Relaxed point defects in CuAlO2 (P63/mmc)

Each is one defect in a periodic cell, named by the atoms that it adds and removes. Nearby atoms may have rearranged, and its site needn't be the most stable one. Unless it was free, the lattice is the bulk crystal's, which may come from another functional.

O in place of one Al atom (Al35Cu36O73, charge +1), loosely relaxed in r2SCAN:
144
Lattice="8.5348 0 0 4.2674 7.3914 0 0 0 22.5903" pbc="T T T"
Cu 1.427 2.466 0.015
Cu 4.27 2.465 0.005
Cu 7.113 2.466 0.011
Cu 2.848 4.929 0.005
Cu 5.692 4.929 0.007
Cu 8.537 4.935 0.001
Cu 4.269 7.391 0.012
Cu 7.12 7.39 0.002
O 0.002 0 1.867
O 2.845 0.001 1.862
O 5.69 0 1.857
O 1.424 2.464 1.869
O 4.267 2.465 1.864
O 7.113 2.465 1.866
O 2.846 4.926 1.864
O 5.69 4.928 1.865
O 8.535 4.927 1.862
Al 1.423 0.821 2.829
Al 4.267 0.821 2.823
Al 7.112 0.821 2.824
Al 2.845 3.285 2.83
Al 5.69 3.285 2.828
Al 8.535 3.285 2.828
Al 4.267 5.748 2.828
Al 7.113 5.749 2.826
Al 9.957 5.749 2.823
O 2.846 1.641 3.792
O 5.688 1.64 3.785
O 8.533 1.641 3.788
O 4.267 4.106 3.792
O 7.112 4.106 3.791
O 9.956 4.108 3.791
O 5.69 6.569 3.791
O 8.535 6.57 3.787
O 11.377 6.57 3.786
Cu 5.686 1.642 5.643
Cu 8.538 1.644 5.644
Cu 8.534 6.569 5.649
Cu 11.378 6.566 5.644
Cu 2.846 1.641 5.653
Cu 4.267 4.106 5.654
Cu 7.112 4.11 5.652
Cu 9.957 4.108 5.653
Cu 5.693 6.568 5.653
O 2.84 1.641 7.513
O 5.682 1.642 7.502
O 8.535 1.642 7.502
O 4.264 4.105 7.514
O 7.107 4.109 7.513
O 9.953 4.103 7.513
O 5.688 6.565 7.514
O 8.529 6.567 7.51
O 11.376 6.565 7.502
Al 1.418 0.822 8.475
Al 4.264 0.82 8.47
Al 7.11 0.82 8.459
Al 2.838 3.282 8.48
Al 5.686 3.285 8.47
Al 8.533 3.282 8.474
Al 4.265 5.747 8.472
Al 7.108 5.747 8.479
Al 9.954 5.747 8.47
O 5.689 0 9.423
O 8.529 0.003 9.423
O 4.265 2.462 9.438
O 7.11 2.458 9.418
O 9.949 2.46 9.444
O 8.533 4.927 9.44
O 11.376 4.928 9.438
O 7.11 7.391 9.439
O 5.687 4.927 9.453
Cu 1.431 2.468 11.317
Cu 4.238 2.469 11.298
Cu 7.007 2.524 11.265
Cu 2.834 4.906 11.299
Cu 5.682 4.929 11.33
Cu 8.534 4.923 11.297
Cu 4.27 7.286 11.274
Cu 7.11 7.39 11.297
Cu 9.956 7.388 11.277
O 6.893 2.583 13.033
O 4.26 7.164 13.047
O 5.704 0.005 13.127
O 1.52 2.515 13.113
O 4.217 2.468 13.146
O 2.824 4.886 13.147
O 8.529 4.929 13.136
O 7.115 7.381 13.136
O 5.673 4.926 13.182
Al 5.639 1.68 14.022
Al 11.384 6.507 14.029
Al 2.767 1.642 14.106
Al 9.918 4.031 14.104
Al 4.249 4.098 14.132
Al 7.113 4.077 14.112
Al 5.671 6.588 14.123
Al 8.528 6.564 14.113
O 8.179 1.428 14.487
O 4.313 0.819 15.056
O 7.064 0.803 15.108
O 2.841 3.283 15.115
O 5.676 3.263 15.098
O 7.109 5.737 15.074
O 4.24 5.751 15.101
O 9.975 5.779 15.058
O 1.626 0.686 15.207
O 8.511 3.493 15.197
Cu 4.296 0.823 16.907
Cu 5.676 3.274 16.943
Cu 4.252 5.746 16.946
Cu 7.105 5.742 16.918
Cu 9.972 5.771 16.909
Cu 1.561 0.753 16.981
Cu 7.158 0.85 16.965
Cu 2.854 3.29 16.955
Cu 8.545 3.437 16.975
O 1.433 0.83 18.823
O 4.281 0.83 18.784
O 7.132 0.832 18.818
O 2.854 3.29 18.813
O 5.701 3.29 18.805
O 8.548 3.29 18.819
O 4.277 5.756 18.808
O 7.119 5.753 18.79
O 9.971 5.756 18.785
Al 2.857 1.648 19.774
Al 5.7 1.648 19.768
Al 8.548 1.65 19.786
Al 4.277 4.112 19.77
Al 7.122 4.113 19.772
Al 9.968 4.114 19.773
Al 5.7 6.575 19.774
Al 8.546 6.576 19.751
Al 11.39 6.576 19.769
O 0.009 0.002 20.743
O 2.862 0.001 20.729
O 5.695 0.003 20.723
O 1.435 2.471 20.746
O 4.278 2.465 20.733
O 7.119 2.471 20.741
O 2.851 4.935 20.733
O 5.7 4.933 20.734
O 8.544 4.941 20.728
Cu 5.69 0.001 22.585

O in place of one Al atom (Al35Cu36O73, charge -1, atomic moments summing to 2 μB), loosely relaxed in r2SCAN:
144
Lattice="8.5348 0 0 4.2674 7.3914 0 0 0 22.5903" pbc="T T T"
O 0.003 0.003 1.84
O 1.427 2.468 1.838
O 4.271 2.467 1.846
O 7.115 2.468 1.84
O 2.849 4.931 1.846
O 5.693 4.931 1.849
O 2.849 0.003 1.853
O 5.692 0.003 1.85
O 8.538 4.933 1.853
Al 1.425 0.825 2.801
Al 4.271 0.825 2.809
Al 7.116 0.825 2.801
Al 2.849 3.289 2.804
Al 5.693 3.289 2.806
Al 8.538 3.288 2.801
Al 4.271 5.752 2.806
Al 7.115 5.752 2.812
Al 9.961 5.752 2.81
O 2.846 1.648 3.765
O 5.694 1.647 3.766
O 8.538 1.646 3.759
O 4.27 4.109 3.77
O 7.115 4.107 3.767
O 9.961 4.107 3.766
O 5.691 6.574 3.767
O 8.538 6.574 3.771
O 11.385 6.574 3.766
Cu 2.845 1.648 5.631
Cu 5.69 1.647 5.631
Cu 8.538 1.645 5.624
Cu 4.267 4.107 5.637
Cu 7.111 4.105 5.632
Cu 9.961 4.104 5.631
Cu 5.687 6.57 5.632
Cu 8.535 6.571 5.633
Cu 11.384 6.569 5.631
O 2.843 1.643 7.491
O 5.684 1.643 7.49
O 8.533 1.641 7.482
O 4.264 4.103 7.501
O 7.107 4.103 7.491
O 9.958 4.103 7.492
O 5.685 6.565 7.491
O 8.53 6.567 7.49
O 11.378 6.564 7.49
Al 1.417 0.821 8.465
Al 4.264 0.821 8.465
Al 7.111 0.82 8.462
Al 2.842 3.283 8.477
Al 5.688 3.283 8.477
Al 8.532 3.279 8.465
Al 4.265 5.747 8.477
Al 7.106 5.744 8.467
Al 9.956 5.745 8.465
O 8.53 0.005 9.41
O 4.265 2.46 9.43
O 7.114 2.456 9.41
O 9.952 2.46 9.415
O 5.688 4.926 9.428
O 8.532 4.923 9.407
O 11.376 4.927 9.43
O 7.108 7.39 9.406
O 9.954 7.388 9.405
Cu 2.836 0 11.276
Cu 1.459 2.483 11.3
Cu 4.26 2.462 11.319
Cu 7.075 2.46 11.29
Cu 2.84 4.92 11.319
Cu 5.679 4.919 11.318
Cu 8.531 4.918 11.277
Cu 9.94 7.38 11.274
Cu 12.783 7.359 11.29
O 1.541 2.53 13.08
O 6.936 2.538 13.063
O 8.514 4.928 13.101
O 4.246 7.194 13.061
O 7.105 7.368 13.1
O 9.921 7.368 13.097
O 4.242 2.445 13.158
O 5.672 4.914 13.161
O 11.354 4.911 13.158
Al 2.763 1.628 14.102
Al 5.731 1.632 14.088
Al 7.114 4.04 14.083
Al 9.907 4.039 14.102
Al 4.245 4.09 14.111
Al 5.636 6.601 14.083
Al 8.518 6.558 14.102
Al 11.393 6.606 14.087
O 4.253 0.817 15.048
O 9.948 5.735 15.049
O 1.608 0.666 15.132
O 6.9 0.694 15.116
O 2.831 3.275 15.097
O 5.661 3.276 15.092
O 8.497 3.523 15.135
O 4.248 5.724 15.091
O 7.093 5.736 15.053
Cu 1.576 0.631 16.914
Cu 4.278 0.823 16.895
Cu 7.044 0.771 16.888
Cu 2.882 3.309 16.924
Cu 5.636 3.308 16.921
Cu 8.453 3.523 16.916
Cu 4.259 5.692 16.92
Cu 7.123 5.758 16.896
Cu 9.964 5.759 16.895
O 8.648 1.716 16.982
O 1.494 0.766 18.809
O 4.278 0.826 18.787
O 7.07 0.797 18.804
O 2.845 3.287 18.795
O 5.69 3.291 18.796
O 8.523 3.378 18.807
O 4.272 5.748 18.796
O 7.118 5.754 18.79
O 9.964 5.758 18.788
Al 8.543 1.649 19.619
Al 2.855 1.64 19.75
Al 4.267 4.107 19.735
Al 8.542 6.576 19.743
Al 5.695 1.644 19.751
Al 7.112 4.117 19.763
Al 9.959 4.119 19.751
Al 5.698 6.567 19.763
Al 11.383 6.575 19.752
O 8.54 0.011 20.699
O 4.27 2.467 20.716
O 7.124 2.465 20.698
O 9.95 2.461 20.688
O 2.848 4.93 20.716
O 5.691 4.929 20.721
O 8.54 4.949 20.734
O 7.132 7.387 20.735
O 9.953 7.39 20.727
Cu 2.858 -0.001 22.581
Cu 5.687 -0.001 22.576
Cu 8.537 0.018 22.557
Cu 4.269 2.466 22.569
Cu 7.128 2.458 22.557
Cu 9.945 2.458 22.553
Cu 2.847 4.93 22.569
Cu 5.691 4.929 22.574
Cu 8.54 4.942 22.581

O in place of one Al atom (Al35Cu36O73, charge -3), loosely relaxed in r2SCAN:
144
Lattice="8.5348 0 0 4.2674 7.3914 0 0 0 22.5903" pbc="T T T"
Cu 1.436 2.472 0.011
Cu 7.112 2.477 0.018
Cu 4.279 7.384 0.018
Cu 9.95 7.387 0.005
O 0 0.001 1.877
O 2.844 0.002 1.862
O 5.692 0.002 1.869
O 1.423 2.464 1.873
O 4.268 2.465 1.867
O 7.114 2.463 1.877
O 2.847 4.928 1.867
O 5.689 4.927 1.864
O 8.536 4.926 1.86
Al 1.424 0.821 2.824
Al 4.267 0.821 2.818
Al 7.112 0.821 2.827
Al 2.845 3.285 2.822
Al 5.69 3.286 2.822
Al 8.535 3.287 2.823
Al 4.268 5.749 2.823
Al 7.113 5.749 2.814
Al 9.957 5.749 2.817
O 2.847 1.642 3.776
O 5.687 1.643 3.778
O 8.536 1.643 3.78
O 4.268 4.107 3.778
O 7.113 4.11 3.777
O 9.957 4.109 3.775
O 5.693 6.568 3.777
O 8.534 6.569 3.772
O 11.378 6.568 3.778
Cu 2.844 1.645 5.639
Cu 5.689 1.648 5.64
Cu 8.536 1.644 5.64
Cu 4.269 4.109 5.647
Cu 7.108 4.108 5.642
Cu 9.958 4.106 5.639
Cu 5.689 6.567 5.643
Cu 8.531 6.569 5.635
Cu 11.383 6.568 5.641
O 2.841 1.645 7.479
O 5.689 1.647 7.479
O 8.533 1.643 7.478
O 4.268 4.108 7.489
O 7.106 4.106 7.485
O 9.956 4.104 7.479
O 5.685 6.567 7.486
O 8.53 6.569 7.473
O 11.383 6.569 7.48
Al 1.418 0.823 8.482
Al 4.264 0.824 8.468
Al 7.114 0.823 8.478
Al 2.842 3.285 8.484
Al 5.689 3.286 8.492
Al 8.533 3.282 8.481
Al 4.267 5.749 8.493
Al 7.107 5.747 8.48
Al 9.957 5.747 8.469
O 2.845 0.001 9.385
O 5.686 -0.001 9.373
O 8.532 0.006 9.399
O 4.264 2.461 9.396
O 7.115 2.461 9.397
O 9.952 2.463 9.395
O 5.69 4.929 9.414
O 8.535 4.929 9.384
O 11.375 4.928 9.398
Cu 1.425 2.467 11.306
Cu 4.248 2.478 11.295
Cu 7.107 2.466 11.305
Cu 2.843 4.909 11.299
Cu 5.682 4.926 11.336
Cu 8.525 4.923 11.276
Cu 7.101 7.387 11.276
Cu 9.932 7.378 11.252
Cu 12.798 7.389 11.311
O 1.544 2.535 13.087
O 4.236 2.476 13.133
O 6.949 2.538 13.085
O 2.83 4.901 13.136
O 8.514 4.928 13.094
O 4.241 7.22 13.093
O 7.098 7.381 13.093
O 9.897 7.361 13.057
O 5.674 4.925 13.174
Al 5.673 1.66 14.011
Al 11.372 6.553 14.019
Al 2.776 1.644 14.092
Al 7.141 4.042 14.118
Al 9.91 4.043 14.098
Al 4.262 4.112 14.113
Al 5.641 6.643 14.126
Al 8.501 6.556 14.091
O 4.273 0.823 15.002
O 7.086 5.739 15.032
O 9.95 5.746 15.007
O 6.706 0.603 15.084
O 2.859 3.297 15.084
O 5.669 3.267 15.086
O 4.235 5.744 15.087
O 1.728 0.694 15.176
O 8.551 3.591 15.166
O 7.984 1.206 15.484
Cu 4.242 0.831 16.865
Cu 2.842 3.283 16.916
Cu 5.703 3.267 16.919
Cu 8.557 3.364 16.942
Cu 9.947 5.72 16.867
Cu 4.256 5.773 16.921
Cu 7.127 5.756 16.884
Cu 1.525 0.803 16.951
Cu 7.482 0.998 17.162
O 4.288 0.833 18.807
O 2.859 3.292 18.825
O 5.707 3.286 18.829
O 4.278 5.762 18.832
O 7.125 5.755 18.811
O 9.978 5.759 18.806
O 1.437 0.834 18.864
O 7.117 0.825 18.945
O 8.553 3.286 18.859
Al 2.864 1.647 19.742
Al 4.282 4.114 19.735
Al 7.129 4.116 19.744
Al 9.971 4.118 19.739
Al 5.709 6.577 19.747
Al 8.55 6.578 19.719
Al 5.691 1.651 19.77
Al 8.557 1.654 19.803
Al 11.388 6.565 19.771
O 2.87 0.002 20.741
O 4.276 2.472 20.746
O 2.857 4.929 20.746
O 5.704 4.933 20.739
O 8.551 4.945 20.738
O 1.447 2.478 20.764
O 7.119 2.49 20.777
O 4.294 7.383 20.778
O 9.95 7.386 20.76
Cu 4.27 2.468 22.588
Cu 2.85 4.927 22.587
Cu 5.695 4.93 22.581
Cu 8.54 4.937 22.577
Cu 7.125 7.39 22.58

O in place of one Al atom (Al35Cu36O73, charge -2, atomic moments summing to 1 μB), loosely relaxed in r2SCAN:
144
Lattice="8.5348 0 0 4.2674 7.3914 0 0 0 22.5903" pbc="T T T"
O 0.003 0.002 1.836
O 1.426 2.467 1.834
O 4.27 2.467 1.845
O 7.114 2.468 1.836
O 2.848 4.931 1.845
O 5.693 4.931 1.849
O 2.849 0.002 1.856
O 5.691 0.002 1.852
O 8.537 4.932 1.856
Al 1.424 0.825 2.8
Al 4.27 0.826 2.811
Al 7.116 0.825 2.8
Al 2.847 3.288 2.803
Al 5.692 3.288 2.805
Al 8.537 3.286 2.8
Al 4.269 5.752 2.805
Al 7.113 5.751 2.815
Al 9.961 5.752 2.812
O 2.845 1.648 3.761
O 5.695 1.647 3.761
O 8.537 1.645 3.755
O 4.269 4.109 3.764
O 7.114 4.105 3.763
O 9.96 4.106 3.761
O 5.688 6.574 3.763
O 8.538 6.573 3.767
O 11.385 6.574 3.761
Cu 2.842 1.647 5.629
Cu 5.69 1.647 5.629
Cu 8.535 1.644 5.623
Cu 4.266 4.106 5.635
Cu 7.109 4.104 5.63
Cu 9.96 4.103 5.629
Cu 5.686 6.57 5.631
Cu 8.535 6.571 5.631
Cu 11.383 6.57 5.629
O 2.842 1.642 7.479
O 5.684 1.642 7.478
O 8.531 1.64 7.47
O 4.263 4.103 7.487
O 7.104 4.104 7.48
O 9.956 4.103 7.479
O 5.684 6.563 7.48
O 8.53 6.567 7.477
O 11.376 6.564 7.478
Al 1.416 0.82 8.468
Al 4.263 0.821 8.468
Al 7.11 0.82 8.466
Al 2.84 3.282 8.481
Al 5.685 3.282 8.48
Al 8.531 3.28 8.469
Al 4.262 5.746 8.48
Al 7.106 5.745 8.469
Al 9.955 5.745 8.468
O 8.53 0.003 9.394
O 4.263 2.459 9.412
O 7.113 2.457 9.394
O 9.948 2.458 9.398
O 5.686 4.925 9.414
O 8.531 4.925 9.392
O 11.374 4.925 9.412
O 7.108 7.388 9.392
O 9.953 7.389 9.392
Cu 1.427 2.466 11.298
Cu 4.254 2.465 11.318
Cu 7.085 2.467 11.289
Cu 2.84 4.914 11.318
Cu 5.669 4.914 11.32
Cu 8.529 4.929 11.278
Cu 4.257 7.362 11.289
Cu 7.11 7.385 11.277
Cu 9.946 7.384 11.276
O 1.544 2.532 13.088
O 6.937 2.542 13.072
O 8.515 4.93 13.111
O 4.249 7.194 13.07
O 7.107 7.369 13.11
O 9.921 7.368 13.106
O 4.244 2.447 13.17
O 5.673 4.915 13.17
O 11.355 4.911 13.17
Al 2.76 1.629 14.094
Al 5.73 1.634 14.08
Al 7.115 4.04 14.082
Al 9.907 4.037 14.094
Al 4.243 4.09 14.11
Al 5.636 6.602 14.081
Al 8.517 6.557 14.102
Al 11.394 6.604 14.08
O 1.609 0.667 15.136
O 6.9 0.695 15.118
O 4.254 0.816 15.055
O 2.83 3.274 15.106
O 5.66 3.275 15.101
O 8.498 3.526 15.14
O 4.246 5.723 15.1
O 7.089 5.734 15.059
O 9.947 5.738 15.056
Cu 1.585 0.634 16.915
Cu 4.277 0.822 16.895
Cu 7.034 0.766 16.884
Cu 2.881 3.309 16.926
Cu 5.642 3.308 16.924
Cu 8.46 3.525 16.917
Cu 4.262 5.696 16.924
Cu 7.127 5.758 16.898
Cu 9.961 5.759 16.896
O 8.637 1.707 17.036
O 1.509 0.762 18.819
O 4.28 0.826 18.799
O 7.061 0.791 18.81
O 2.847 3.287 18.803
O 5.693 3.292 18.805
O 8.527 3.392 18.819
O 4.274 5.749 18.805
O 7.12 5.754 18.805
O 9.967 5.759 18.799
Al 8.548 1.65 19.577
Al 4.27 4.108 19.732
Al 8.544 6.576 19.744
Al 2.858 1.639 19.752
Al 5.697 1.644 19.751
Al 7.116 4.12 19.764
Al 9.961 4.121 19.753
Al 5.702 6.567 19.765
Al 11.384 6.576 19.752
O 0.008 0.012 20.698
O 4.272 2.468 20.72
O 7.126 2.465 20.697
O 9.952 2.461 20.687
O 2.851 4.93 20.721
O 5.692 4.929 20.728
O 8.543 4.952 20.747
O 7.137 7.387 20.747
O 9.954 7.39 20.737
Cu 9.942 2.456 22.548
Cu 2.861 -0.001 22.586
Cu 5.687 -0.001 22.579
Cu 8.537 0.022 22.552
Cu 4.27 2.466 22.569
Cu 7.132 2.456 22.551
Cu 2.848 4.93 22.569
Cu 5.691 4.929 22.576
Cu 8.541 4.943 22.586

Cu in place of one O atom (Al36Cu37O71, charge +1), loosely relaxed in r2SCAN:
144
Lattice="8.5348 0 0 4.2674 7.3914 0 0 0 22.5903" pbc="T T T"
Cu 7.145 2.391 0.011
Cu 4.279 2.47 0.01
Cu 5.644 4.986 0.015
Cu 11.978 6.882 1.058
O 4.229 2.437 1.881
O 7.06 2.435 1.889
O 9.933 2.472 1.853
O 5.642 4.888 1.893
O 8.497 4.9 1.865
O 11.329 4.897 1.885
O 7.106 7.358 1.852
O 9.904 7.354 1.886
Al 1.414 0.811 2.77
Al 5.653 3.256 2.83
Al 8.491 3.261 2.819
Al 7.076 5.714 2.82
Al 4.211 0.798 2.859
Al 7.013 0.849 2.943
Al 2.802 3.239 2.86
Al 9.889 5.706 2.868
Al 4.249 5.637 2.958
O 8.511 1.57 3.733
O 5.622 6.577 3.737
O 2.793 1.607 3.793
O 5.617 1.626 3.825
O 4.222 4.038 3.828
O 7.075 4.078 3.798
O 9.913 4.07 3.803
O 8.484 6.542 3.805
O 11.353 6.549 3.792
Cu 8.53 1.596 5.637
Cu 5.653 6.582 5.641
Cu 2.799 1.61 5.671
Cu 5.644 1.628 5.69
Cu 4.239 4.064 5.692
Cu 7.087 4.085 5.669
Cu 9.92 4.079 5.675
Cu 8.495 6.543 5.676
Cu 11.356 6.55 5.677
O 2.828 1.628 7.52
O 5.67 1.628 7.529
O 8.516 1.626 7.5
O 4.249 4.09 7.53
O 7.092 4.09 7.518
O 9.941 4.091 7.522
O 5.671 6.554 7.503
O 8.518 6.556 7.523
O 11.361 6.554 7.524
Al 1.403 0.806 8.484
Al 4.25 0.807 8.5
Al 7.096 0.808 8.492
Al 2.827 3.27 8.5
Al 5.672 3.27 8.502
Al 8.517 3.269 8.487
Al 4.251 5.734 8.494
Al 7.094 5.734 8.489
Al 9.939 5.733 8.499
O 4.249 2.449 9.448
O 7.1 2.45 9.44
O 9.938 2.447 9.436
O 5.675 4.917 9.441
O 8.516 4.912 9.44
O 11.363 4.915 9.445
O 7.092 7.377 9.436
O 9.942 7.377 9.444
O 12.788 7.378 9.434
Cu 0.002 0.003 11.301
Cu 2.844 0 11.303
Cu 5.69 0.001 11.31
Cu 4.267 2.465 11.313
Cu 7.115 2.466 11.307
Cu 9.956 2.465 11.302
Cu 5.692 4.93 11.308
Cu 8.534 4.928 11.307
Cu 11.379 4.929 11.311
O 0.018 0.018 13.157
O 2.864 0.018 13.159
O 5.707 0.018 13.165
O 1.441 2.484 13.159
O 4.286 2.483 13.167
O 7.129 2.484 13.163
O 2.862 4.945 13.165
O 5.708 4.944 13.164
O 8.552 4.946 13.164
Al 2.864 1.662 14.117
Al 5.709 1.662 14.123
Al 8.553 1.662 14.115
Al 4.287 4.125 14.123
Al 7.13 4.126 14.123
Al 9.976 4.125 14.121
Al 5.709 6.589 14.116
Al 8.552 6.59 14.121
Al 11.399 6.59 14.118
O 1.441 0.841 15.07
O 4.286 0.841 15.082
O 7.133 0.841 15.076
O 2.864 3.304 15.081
O 5.71 3.305 15.089
O 8.554 3.304 15.08
O 4.287 5.77 15.076
O 7.131 5.769 15.081
O 9.976 5.769 15.081
Cu 4.302 0.847 16.937
Cu 7.132 0.844 16.927
Cu 1.47 0.855 16.918
Cu 2.88 3.311 16.936
Cu 5.723 3.31 16.949
Cu 8.561 3.315 16.935
Cu 4.292 5.765 16.927
Cu 7.146 5.766 16.936
Cu 9.991 5.774 16.938
O 1.49 0.862 18.779
O 4.317 0.851 18.806
O 7.14 0.852 18.791
O 2.894 3.316 18.806
O 5.736 3.313 18.822
O 8.574 3.318 18.805
O 4.306 5.762 18.792
O 7.159 5.77 18.806
O 10.004 5.778 18.809
Al 2.897 1.674 19.741
Al 8.576 1.67 19.712
Al 10.001 4.138 19.74
Al 5.733 6.595 19.716
Al 8.582 6.595 19.742
Al 5.736 1.671 19.758
Al 4.315 4.135 19.757
Al 7.151 4.132 19.775
Al 11.433 6.603 19.757
O 0.067 0.041 20.65
O 2.896 0.029 20.721
O 5.73 0.025 20.734
O 1.472 2.497 20.722
O 4.31 2.49 20.744
O 7.163 2.478 20.74
O 2.886 4.951 20.732
O 5.727 4.966 20.743
O 8.578 4.954 20.736
Cu 0.627 0.408 22.419
Cu 5.587 0.035 22.579
Cu 10.017 2.61 22.574
Cu 2.83 4.809 22.574
Cu 8.53 4.925 22.587
Cu 7.244 7.372 22.571

Cu in place of one O atom (Al36Cu37O71, charge -1), loosely relaxed in r2SCAN:
144
Lattice="8.5348 0 0 4.2674 7.3914 0 0 0 22.5903" pbc="T T T"
Cu 7.167 2.391 0.024
Cu 9.912 2.404 0.025
Cu 4.263 2.472 0.019
Cu 5.796 4.831 0.02
Cu 11.268 4.814 0.018
Cu 8.541 4.926 0.018
Cu 6.818 7.377 0.021
Cu 10.254 7.369 0.021
Cu 8.547 0.409 1.168
O 2.843 0.057 1.912
O 5.694 0.058 1.911
O 4.267 2.52 1.89
O 7.111 2.541 1.918
O 9.957 2.541 1.915
O 5.717 4.964 1.91
O 8.535 4.987 1.891
O 11.353 4.962 1.908
Al 4.268 0.875 2.817
Al 4.268 5.844 2.793
Al 7.113 5.81 2.844
Al 9.956 5.81 2.844
Al 2.851 3.355 2.858
Al 5.686 3.355 2.855
Al 8.534 3.356 2.859
Al 1.43 0.889 2.961
Al 7.106 0.891 2.955
O 2.862 1.714 3.833
O 5.672 1.714 3.832
O 4.267 4.175 3.813
O 7.119 4.173 3.829
O 9.952 4.172 3.83
O 5.69 6.62 3.839
O 8.535 6.632 3.819
O 11.378 6.62 3.838
O 8.534 1.742 3.892
Cu 2.86 1.704 5.683
Cu 5.68 1.706 5.683
Cu 8.529 1.756 5.723
Cu 4.27 4.175 5.668
Cu 7.123 4.163 5.678
Cu 9.949 4.165 5.68
Cu 5.702 6.587 5.685
Cu 8.535 6.62 5.672
Cu 11.371 6.593 5.684
O 2.845 1.682 7.542
O 5.691 1.681 7.543
O 4.268 4.145 7.535
O 7.115 4.145 7.543
O 9.956 4.145 7.544
O 5.69 6.61 7.547
O 8.535 6.61 7.538
O 11.38 6.61 7.546
O 8.536 1.682 7.569
Al 1.424 0.859 8.498
Al 4.268 0.86 8.489
Al 7.112 0.859 8.498
Al 2.846 3.324 8.488
Al 5.69 3.324 8.488
Al 8.536 3.325 8.501
Al 4.268 5.787 8.489
Al 7.113 5.788 8.489
Al 9.958 5.787 8.489
O 4.268 2.503 9.45
O 5.689 4.964 9.45
O 11.382 4.964 9.449
O 2.848 0.038 9.452
O 5.688 0.038 9.452
O 8.536 0.034 9.456
O 7.108 2.504 9.458
O 9.963 2.504 9.458
O 8.535 4.968 9.454
Cu 2.85 0.016 11.303
Cu 5.686 0.015 11.303
Cu 8.535 0.012 11.302
Cu 4.267 2.481 11.303
Cu 7.108 2.485 11.307
Cu 9.963 2.484 11.307
Cu 5.691 4.941 11.301
Cu 8.535 4.947 11.307
Cu 11.379 4.941 11.301
O 0 0 13.146
O 2.848 0 13.153
O 5.686 0 13.153
O 1.424 2.467 13.155
O 4.267 2.463 13.155
O 7.11 2.467 13.155
O 5.692 4.925 13.151
O 8.534 4.928 13.157
O 11.377 4.925 13.151
Al 2.847 1.643 14.115
Al 5.687 1.643 14.115
Al 8.535 1.643 14.105
Al 4.267 4.105 14.112
Al 7.112 4.106 14.116
Al 9.957 4.106 14.116
Al 5.69 6.57 14.104
Al 8.535 6.572 14.116
Al 11.379 6.57 14.104
O 1.421 0.82 15.046
O 7.113 0.82 15.046
O 4.267 5.749 15.046
O 4.267 0.821 15.073
O 2.845 3.285 15.066
O 5.689 3.285 15.067
O 8.535 3.284 15.063
O 7.111 5.749 15.06
O 9.958 5.749 15.06
Cu 1.463 0.838 16.893
Cu 4.266 0.812 16.948
Cu 7.069 0.838 16.892
Cu 2.85 3.26 16.935
Cu 5.683 3.26 16.937
Cu 8.533 3.282 16.924
Cu 4.267 5.68 16.893
Cu 7.133 5.726 16.92
Cu 9.934 5.726 16.919
O 1.475 0.835 18.716
O 7.057 0.835 18.714
O 4.266 5.651 18.719
O 4.266 0.791 18.808
O 2.843 3.249 18.792
O 5.688 3.249 18.793
O 8.534 3.271 18.78
O 7.129 5.712 18.773
O 9.94 5.712 18.773
Al 5.702 6.55 19.649
Al 11.365 6.551 19.648
Al 8.534 1.625 19.698
Al 2.842 1.611 19.772
Al 5.69 1.611 19.771
Al 4.266 4.062 19.75
Al 7.11 4.073 19.766
Al 9.956 4.073 19.765
Al 8.534 6.549 19.795
O 4.266 7.372 20.415
O 1.411 2.43 20.712
O 4.266 2.432 20.734
O 7.122 2.429 20.708
O 2.843 4.892 20.693
O 5.689 4.896 20.691
O 8.533 4.899 20.727
O 7.085 7.357 20.703
O 9.983 7.357 20.702
Cu 4.253 6.507 22.086
